Relaxed structures from a DFT study of interstitial F at the (103)[010] symmetric tilt grain boundary in C11b WSi2

They can include metastable forms and reference structures, such as a clean host or a free molecule. Learned potentials proposed many of the starting structures, and made any amorphous part.

A slab (FSi140W70), relaxed in r2SCAN with the first 15 atoms held:
211
Lattice="8.029 -6.1993 0 8.029 6.1993 0 0 0 39.41" pbc="T T F"
Si 8.028 -5.709 20.717
W 6.422 -3.69 20.716
W 9.634 -3.69 20.716
Si 4.816 -1.646 20.717
Si 8.028 -1.646 20.717
Si 11.24 -1.646 20.717
Si 3.211 0.49 20.717
Si 6.422 0.49 20.717
Si 9.634 0.49 20.717
Si 12.845 0.49 20.717
W 4.816 2.509 20.716
W 8.028 2.509 20.716
W 11.24 2.509 20.716
Si 6.422 4.553 20.717
Si 9.634 4.553 20.717
F 3.211 0.082 5.019
Si 6.48 -4.547 6.545
Si 3.211 -0.674 6.47
Si 6.458 -0.482 6.466
Si 9.622 -0.517 6.512
Si 12.862 -0.513 6.511
Si 7.965 1.652 6.544
Si 8.001 5.717 6.468
Si 9.59 -4.412 6.62
Si 11.237 1.705 6.604
Si 4.859 1.79 6.621
W 4.867 -2.567 6.674
W 8.001 -2.514 6.675
W 11.242 -2.533 6.681
W 9.588 3.631 6.675
W 6.453 3.688 6.674
W 1.617 -0.009 8.489
W 4.806 -0.008 8.486
Si 8.011 -4.146 8.575
Si 3.212 -2.135 8.564
Si 6.418 -2.089 8.576
Si 9.634 -2.097 8.566
Si 12.847 -2.096 8.566
W 8.02 -0.015 8.563
W 11.24 -0.017 8.556
W 14.461 -0.015 8.564
Si 3.211 2.046 8.559
Si 9.624 2.026 8.56
Si 12.857 2.026 8.56
Si 6.441 2.054 8.576
Si 8.035 4.111 8.577
Si 3.212 0.406 10.547
Si 8.033 -5.792 10.563
W 6.423 -3.731 10.62
W 9.632 -3.737 10.614
Si 4.813 -1.67 10.591
Si 8.028 -1.667 10.601
Si 11.241 -1.671 10.598
Si 6.418 0.407 10.563
Si 9.635 0.407 10.576
Si 12.846 0.407 10.577
W 4.82 2.462 10.614
W 8.028 2.468 10.62
W 11.241 2.467 10.619
Si 6.424 4.533 10.601
Si 9.638 4.529 10.591
Si 4.817 -3.309 12.607
Si 8.03 -3.31 12.608
Si 11.241 -3.31 12.606
W 3.212 -1.246 12.612
W 6.419 -1.246 12.614
W 9.634 -1.249 12.62
W 12.848 -1.249 12.62
Si 1.608 0.813 12.616
Si 4.816 0.812 12.616
Si 8.027 0.811 12.619
Si 11.241 0.811 12.621
Si 14.453 0.811 12.62
Si 6.422 2.889 12.608
Si 9.635 2.891 12.607
W 8.033 4.953 12.614
W 8.03 -4.955 14.643
Si 6.423 -2.894 14.649
Si 9.635 -2.895 14.65
Si 1.607 -0.814 14.626
Si 4.817 -0.814 14.626
Si 8.028 -0.814 14.627
Si 11.241 -0.814 14.629
Si 14.454 -0.814 14.627
W 3.212 1.244 14.642
W 6.423 1.245 14.643
W 9.635 1.245 14.643
W 12.847 1.245 14.643
Si 4.817 3.305 14.65
Si 8.03 3.305 14.649
Si 11.241 3.306 14.649
Si 6.424 -4.523 16.651
Si 9.635 -4.523 16.651
W 4.818 -2.462 16.664
W 8.029 -2.462 16.665
W 11.241 -2.462 16.666
Si 3.212 -0.407 16.666
Si 6.423 -0.407 16.666
Si 9.635 -0.407 16.667
Si 12.847 -0.407 16.667
Si 4.818 1.677 16.651
Si 8.029 1.677 16.651
Si 11.241 1.677 16.651
W 6.424 3.738 16.665
W 9.635 3.738 16.664
Si 8.03 5.792 16.666
Si 8.029 -4.115 18.688
Si 3.212 -2.034 18.69
Si 6.424 -2.034 18.69
Si 9.635 -2.034 18.69
Si 12.847 -2.034 18.69
W 1.607 0.023 18.677
W 4.819 0.023 18.676
W 8.03 0.023 18.677
W 11.242 0.023 18.676
W 14.454 0.023 18.677
Si 3.212 2.084 18.688
Si 6.423 2.084 18.688
Si 9.635 2.084 18.688
Si 12.847 2.084 18.688
Si 8.03 4.165 18.69
Si 8.026 -4.116 22.747
Si 3.209 -2.035 22.746
Si 6.42 -2.035 22.746
Si 9.632 -2.035 22.746
Si 12.843 -2.036 22.746
Si 3.209 2.083 22.748
Si 6.42 2.083 22.748
Si 9.632 2.083 22.747
Si 12.844 2.083 22.748
Si 8.026 4.164 22.746
W 1.601 0.022 22.754
W 4.813 0.022 22.754
W 8.024 0.022 22.754
W 11.236 0.022 22.754
W 14.447 0.022 22.754
Si 6.42 -4.52 24.784
Si 9.632 -4.52 24.784
W 4.815 -2.461 24.765
W 8.026 -2.461 24.765
W 11.238 -2.461 24.765
Si 3.209 -0.405 24.767
Si 6.42 -0.405 24.767
Si 9.632 -0.405 24.767
Si 12.843 -0.405 24.767
Si 4.814 1.679 24.784
Si 8.026 1.679 24.784
Si 11.238 1.679 24.784
W 6.42 3.739 24.765
W 9.632 3.739 24.765
Si 8.026 5.794 24.767
W 8.026 -4.952 26.793
Si 6.42 -2.892 26.789
Si 9.632 -2.892 26.79
Si 1.603 -0.814 26.806
Si 4.815 -0.814 26.806
Si 8.026 -0.814 26.806
Si 11.238 -0.814 26.806
Si 14.449 -0.814 26.806
W 3.209 1.248 26.793
W 6.42 1.248 26.793
W 9.632 1.248 26.793
W 12.843 1.248 26.793
Si 4.814 3.308 26.789
Si 8.026 3.308 26.789
Si 11.238 3.308 26.789
Si 4.815 -3.297 28.842
Si 8.027 -3.297 28.842
Si 11.238 -3.297 28.842
W 3.209 -1.237 28.794
W 6.42 -1.237 28.794
W 9.632 -1.237 28.794
W 12.843 -1.237 28.794
Si 1.603 0.827 28.817
Si 4.815 0.827 28.817
Si 8.026 0.827 28.817
Si 11.238 0.827 28.817
Si 14.45 0.827 28.817
Si 6.421 2.903 28.842
Si 9.632 2.903 28.842
W 8.026 4.962 28.794
Si 4.815 -1.659 30.849
Si 8.027 -1.659 30.849
Si 11.238 -1.659 30.849
Si 6.421 4.54 30.849
Si 9.632 4.54 30.849
Si 8.027 -5.804 30.852
W 6.42 -3.717 30.863
W 9.632 -3.717 30.863
Si 3.21 0.395 30.852
Si 6.421 0.396 30.852
Si 9.633 0.396 30.852
Si 12.844 0.396 30.852
W 4.814 2.483 30.863
W 8.026 2.483 30.863
W 11.238 2.482 30.863
W 1.605 -0.039 32.745
W 4.817 -0.039 32.745
W 8.029 -0.039 32.745
W 11.24 -0.039 32.745
W 14.452 -0.039 32.745
Si 3.205 -2.002 32.827
Si 6.416 -2.002 32.827
Si 9.628 -2.002 32.827
Si 12.839 -2.002 32.827
Si 8.022 4.197 32.827
Si 8.03 -4.215 32.918
Si 3.212 1.984 32.918
Si 6.424 1.984 32.918
Si 9.635 1.984 32.918
Si 12.847 1.984 32.918

A slab (FSi140W70), relaxed in r2SCAN with the first 15 atoms held:
211
Lattice="8.029 -6.1993 0 8.029 6.1993 0 0 0 39.41" pbc="T T F"
Si 8.028 -5.709 20.717
W 6.422 -3.69 20.716
W 9.634 -3.69 20.716
Si 4.816 -1.646 20.717
Si 8.028 -1.646 20.717
Si 11.24 -1.646 20.717
Si 3.211 0.49 20.717
Si 6.422 0.49 20.717
Si 9.634 0.49 20.717
Si 12.845 0.49 20.717
W 4.816 2.509 20.716
W 8.028 2.509 20.716
W 11.24 2.509 20.716
Si 6.422 4.553 20.717
Si 9.634 4.553 20.717
F 6.438 -4.961 4.801
Si 6.436 -4.471 6.365
Si 9.568 -4.538 6.537
Si 3.209 -0.484 6.494
Si 6.437 -0.506 6.513
Si 9.671 -0.483 6.494
Si 12.743 -0.516 6.517
Si 11.328 1.658 6.536
Si 8.162 5.684 6.515
Si 4.824 1.711 6.591
Si 8.043 1.714 6.595
W 4.809 -2.504 6.679
W 8.067 -2.501 6.678
W 11.227 -2.543 6.659
W 6.439 3.665 6.661
W 9.68 3.656 6.658
Si 8.039 -4.155 8.539
W 14.464 -0.003 8.475
Si 12.862 2.044 8.539
Si 3.225 -2.096 8.572
Si 6.436 -2.097 8.56
Si 9.648 -2.096 8.572
Si 12.856 -2.096 8.552
W 1.633 -0.014 8.583
W 4.831 -0.005 8.555
W 8.039 -0.004 8.555
W 11.238 -0.014 8.584
Si 3.206 2.039 8.556
Si 9.666 2.039 8.556
Si 6.436 2.053 8.556
Si 8.046 4.103 8.551
Si 8.034 -5.789 10.557
W 6.435 -3.736 10.607
W 9.643 -3.729 10.618
Si 4.83 -1.667 10.596
Si 8.039 -1.666 10.596
Si 11.249 -1.666 10.597
Si 3.227 0.414 10.58
Si 6.434 0.413 10.571
Si 9.642 0.414 10.58
Si 12.864 0.41 10.558
W 4.828 2.472 10.613
W 8.041 2.472 10.613
W 11.255 2.47 10.618
Si 6.434 4.536 10.579
Si 9.648 4.533 10.596
Si 4.829 -3.308 12.603
Si 8.037 -3.308 12.603
Si 11.25 -3.306 12.605
W 3.222 -1.244 12.623
W 6.433 -1.245 12.618
W 9.644 -1.244 12.623
W 12.859 -1.245 12.615
Si 1.612 0.813 12.616
Si 4.828 0.817 12.619
Si 8.038 0.817 12.619
Si 11.253 0.813 12.616
Si 14.462 0.815 12.614
Si 6.433 2.894 12.601
Si 9.645 2.893 12.605
W 8.036 4.955 12.615
W 8.036 -4.953 14.643
Si 6.431 -2.893 14.648
Si 9.642 -2.893 14.648
Si 1.613 -0.812 14.625
Si 4.825 -0.813 14.627
Si 8.037 -0.812 14.627
Si 11.249 -0.813 14.625
Si 14.46 -0.812 14.625
W 3.219 1.247 14.643
W 6.431 1.247 14.643
W 9.643 1.247 14.643
W 12.855 1.246 14.643
Si 4.825 3.307 14.647
Si 8.036 3.307 14.647
Si 11.249 3.306 14.648
Si 6.429 -4.522 16.651
Si 9.64 -4.522 16.65
W 4.823 -2.46 16.666
W 8.034 -2.461 16.666
W 11.246 -2.461 16.665
Si 3.216 -0.406 16.666
Si 6.428 -0.406 16.666
Si 9.64 -0.406 16.666
Si 12.852 -0.406 16.666
Si 4.822 1.678 16.65
Si 8.035 1.678 16.65
Si 11.246 1.677 16.65
W 6.428 3.739 16.665
W 9.64 3.739 16.665
Si 8.034 5.793 16.666
Si 8.031 -4.115 18.688
Si 3.214 -2.034 18.689
Si 6.426 -2.034 18.689
Si 9.638 -2.034 18.689
Si 12.849 -2.034 18.689
W 1.608 0.023 18.678
W 4.82 0.023 18.677
W 8.031 0.023 18.677
W 11.243 0.023 18.678
W 14.455 0.023 18.677
Si 3.214 2.084 18.687
Si 6.426 2.084 18.687
Si 9.637 2.085 18.687
Si 12.849 2.084 18.687
Si 8.031 4.165 18.689
Si 8.029 -4.116 22.747
Si 3.211 -2.036 22.746
Si 6.423 -2.036 22.746
Si 9.635 -2.036 22.746
Si 12.846 -2.036 22.746
Si 3.211 2.083 22.747
Si 6.423 2.083 22.747
Si 9.635 2.083 22.747
Si 12.846 2.083 22.747
Si 8.029 4.163 22.746
W 1.605 0.022 22.755
W 4.817 0.022 22.755
W 8.029 0.022 22.755
W 11.24 0.022 22.755
W 14.452 0.022 22.754
Si 6.424 -4.521 24.785
Si 9.635 -4.521 24.785
W 4.818 -2.462 24.766
W 8.03 -2.462 24.765
W 11.241 -2.462 24.766
Si 3.212 -0.406 24.768
Si 6.424 -0.406 24.768
Si 9.635 -0.406 24.768
Si 12.847 -0.406 24.768
Si 4.818 1.679 24.785
Si 8.03 1.679 24.785
Si 11.241 1.679 24.785
W 6.424 3.738 24.765
W 9.636 3.738 24.766
Si 8.03 5.794 24.768
W 8.03 -4.953 26.794
Si 6.424 -2.893 26.79
Si 9.636 -2.893 26.79
Si 1.607 -0.815 26.806
Si 4.819 -0.815 26.806
Si 8.03 -0.815 26.806
Si 11.242 -0.815 26.806
Si 14.454 -0.815 26.806
W 3.213 1.247 26.794
W 6.425 1.247 26.794
W 9.636 1.247 26.794
W 12.848 1.247 26.794
Si 4.819 3.307 26.79
Si 8.03 3.307 26.79
Si 11.242 3.307 26.79
Si 4.82 -3.298 28.843
Si 8.031 -3.298 28.843
Si 11.243 -3.298 28.843
W 3.213 -1.238 28.795
W 6.425 -1.238 28.795
W 9.636 -1.238 28.795
W 12.848 -1.238 28.795
Si 1.608 0.825 28.818
Si 4.819 0.825 28.818
Si 8.031 0.825 28.818
Si 11.242 0.825 28.818
Si 14.454 0.825 28.818
Si 6.425 2.902 28.843
Si 9.637 2.901 28.843
W 8.031 4.961 28.795
Si 8.032 -5.805 30.853
W 6.425 -3.718 30.864
W 9.637 -3.718 30.865
Si 4.82 -1.661 30.851
Si 8.031 -1.661 30.85
Si 11.243 -1.661 30.85
Si 3.215 0.394 30.853
Si 6.426 0.394 30.853
Si 9.638 0.394 30.853
Si 12.849 0.394 30.853
W 4.819 2.481 30.864
W 8.031 2.481 30.864
W 11.243 2.481 30.865
Si 6.426 4.538 30.85
Si 9.637 4.539 30.85
W 1.61 -0.041 32.746
W 4.822 -0.041 32.746
W 8.033 -0.041 32.746
W 11.245 -0.041 32.746
W 14.457 -0.041 32.746
Si 3.21 -2.003 32.828
Si 6.421 -2.004 32.829
Si 9.633 -2.003 32.828
Si 12.844 -2.004 32.829
Si 8.027 4.196 32.829
Si 8.034 -4.217 32.919
Si 3.218 1.983 32.919
Si 6.429 1.983 32.919
Si 9.64 1.983 32.919
Si 12.852 1.983 32.92

A slab (FSi140W70), relaxed in r2SCAN with the first 15 atoms held:
211
Lattice="8.029 -6.1993 0 8.029 6.1993 0 0 0 39.41" pbc="T T F"
Si 8.028 -5.709 20.717
W 6.422 -3.69 20.716
W 9.634 -3.69 20.716
Si 4.816 -1.646 20.717
Si 8.028 -1.646 20.717
Si 11.24 -1.646 20.717
Si 3.211 0.49 20.717
Si 6.422 0.49 20.717
Si 9.634 0.49 20.717
Si 12.845 0.49 20.717
W 4.816 2.509 20.716
W 8.028 2.509 20.716
W 11.24 2.509 20.716
Si 6.422 4.553 20.717
Si 9.634 4.553 20.717
Si 3.215 -0.508 6.493
Si 6.427 -0.508 6.493
Si 9.638 -0.508 6.493
Si 12.85 -0.508 6.493
Si 8.033 5.691 6.493
Si 6.419 -4.494 6.584
Si 9.63 -4.494 6.584
Si 4.813 1.705 6.584
Si 8.025 1.705 6.584
Si 11.236 1.705 6.584
W 4.82 -2.532 6.666
W 8.031 -2.532 6.666
W 11.243 -2.532 6.666
W 6.425 3.667 6.666
W 9.637 3.668 6.666
W 1.606 -0.01 8.548
W 4.817 -0.01 8.548
W 8.029 -0.01 8.548
W 11.24 -0.01 8.548
W 14.452 -0.01 8.548
Si 8.029 -4.152 8.562
Si 3.212 -2.097 8.559
Si 6.424 -2.097 8.559
Si 9.636 -2.097 8.559
Si 12.847 -2.097 8.559
Si 3.212 2.047 8.562
Si 6.423 2.048 8.562
Si 9.635 2.048 8.562
Si 12.847 2.047 8.562
Si 8.03 4.102 8.559
Si 8.029 -5.789 10.57
W 6.423 -3.73 10.617
W 9.635 -3.73 10.617
Si 4.817 -1.666 10.594
Si 8.029 -1.666 10.594
Si 11.241 -1.666 10.594
Si 3.212 0.411 10.57
Si 6.423 0.411 10.57
Si 9.635 0.411 10.57
Si 12.847 0.411 10.57
W 4.817 2.47 10.617
W 8.029 2.47 10.617
W 11.24 2.47 10.617
Si 6.423 4.534 10.594
Si 9.635 4.534 10.594
Si 4.817 -3.307 12.606
Si 8.029 -3.307 12.606
Si 11.241 -3.307 12.606
W 3.212 -1.244 12.619
W 6.423 -1.244 12.619
W 9.635 -1.244 12.619
W 12.846 -1.244 12.619
Si 1.606 0.815 12.619
Si 4.817 0.815 12.619
Si 8.029 0.815 12.619
Si 11.24 0.815 12.619
Si 14.452 0.815 12.619
Si 6.423 2.893 12.606
Si 9.635 2.893 12.606
W 8.029 4.955 12.619
W 8.029 -4.953 14.644
Si 6.423 -2.892 14.649
Si 9.634 -2.892 14.649
Si 1.606 -0.812 14.627
Si 4.817 -0.812 14.627
Si 8.029 -0.812 14.627
Si 11.24 -0.812 14.627
Si 14.452 -0.812 14.627
W 3.211 1.247 14.644
W 6.423 1.247 14.644
W 9.634 1.247 14.644
W 12.846 1.247 14.644
Si 4.817 3.307 14.649
Si 8.029 3.307 14.649
Si 11.24 3.307 14.649
Si 6.423 -4.521 16.651
Si 9.634 -4.522 16.651
W 4.817 -2.46 16.666
W 8.028 -2.46 16.666
W 11.24 -2.46 16.666
Si 3.211 -0.406 16.666
Si 6.423 -0.406 16.667
Si 9.634 -0.406 16.667
Si 12.846 -0.406 16.666
Si 4.817 1.678 16.651
Si 8.029 1.678 16.651
Si 11.24 1.678 16.651
W 6.423 3.739 16.666
W 9.634 3.739 16.666
Si 8.028 5.793 16.667
Si 8.028 -4.114 18.688
Si 3.211 -2.034 18.69
Si 6.423 -2.034 18.69
Si 9.634 -2.034 18.69
Si 12.846 -2.034 18.69
W 1.605 0.023 18.677
W 4.816 0.023 18.677
W 8.028 0.023 18.678
W 11.24 0.023 18.678
W 14.451 0.023 18.678
Si 3.211 2.085 18.688
Si 6.423 2.085 18.688
Si 9.634 2.085 18.688
Si 12.846 2.085 18.688
Si 8.028 4.166 18.69
Si 8.028 -4.116 22.747
Si 3.211 -2.036 22.746
Si 6.422 -2.036 22.746
Si 9.633 -2.035 22.746
Si 12.845 -2.035 22.746
Si 3.21 2.084 22.747
Si 6.422 2.084 22.747
Si 9.634 2.083 22.748
Si 12.845 2.083 22.748
Si 8.028 4.164 22.746
W 1.604 0.023 22.753
W 4.816 0.023 22.753
W 8.027 0.023 22.754
W 11.239 0.022 22.755
W 14.45 0.023 22.754
Si 6.421 -4.52 24.785
Si 9.634 -4.52 24.783
W 4.816 -2.461 24.765
W 8.028 -2.46 24.765
W 11.24 -2.46 24.765
Si 3.211 -0.405 24.767
Si 6.422 -0.406 24.767
Si 9.634 -0.405 24.768
Si 12.845 -0.405 24.768
Si 4.816 1.68 24.783
Si 8.029 1.679 24.785
Si 11.24 1.679 24.785
W 6.422 3.739 24.765
W 9.635 3.738 24.765
Si 8.029 5.794 24.767
W 8.029 -4.951 26.787
Si 6.419 -2.893 26.791
Si 9.635 -2.89 26.788
Si 1.607 -0.815 26.807
Si 4.815 -0.815 26.807
Si 8.028 -0.814 26.805
Si 11.24 -0.813 26.809
Si 14.452 -0.814 26.805
W 3.211 1.247 26.792
W 6.422 1.248 26.787
W 9.637 1.248 26.795
W 12.842 1.248 26.796
Si 4.816 3.31 26.788
Si 8.031 3.306 26.791
Si 11.24 3.308 26.792
Si 8.032 -3.293 28.83
Si 11.24 -3.294 28.839
W 3.211 -1.243 28.802
W 6.419 -1.235 28.791
W 9.634 -1.234 28.796
W 12.846 -1.234 28.796
Si 1.607 0.826 28.814
Si 4.815 0.827 28.814
Si 8.026 0.827 28.813
Si 11.24 0.83 28.831
Si 14.454 0.827 28.814
Si 6.419 2.907 28.83
W 8.032 4.964 28.791
Si 4.811 -3.296 28.852
Si 9.641 2.903 28.852
Si 8.03 -5.803 30.838
W 6.437 -3.721 30.827
Si 3.212 0.397 30.85
Si 6.423 0.397 30.837
W 8.014 2.479 30.826
W 9.635 -3.711 30.854
Si 4.815 -1.662 30.869
Si 8.01 -1.667 30.853
Si 11.239 -1.653 30.854
Si 9.631 0.398 30.857
Si 12.85 0.397 30.859
W 4.815 2.489 30.855
W 11.239 2.491 30.934
Si 6.441 4.532 30.854
Si 9.637 4.537 30.87
W 1.584 -0.011 32.731
W 4.843 -0.009 32.73
W 8 -0.05 32.75
W 11.24 -0.041 32.749
Si 9.626 -1.995 32.818
Si 12.846 -1.992 32.816
W 14.483 -0.05 32.751
Si 8.013 -4.19 32.916
Si 6.343 -2.046 32.873
Si 3.213 1.986 32.896
Si 6.446 2.011 32.915
Si 9.517 1.978 32.892
Si 12.965 1.977 32.894
Si 8.103 4.151 32.875
Si 3.211 -1.978 33.044
F 3.214 -2.468 34.608
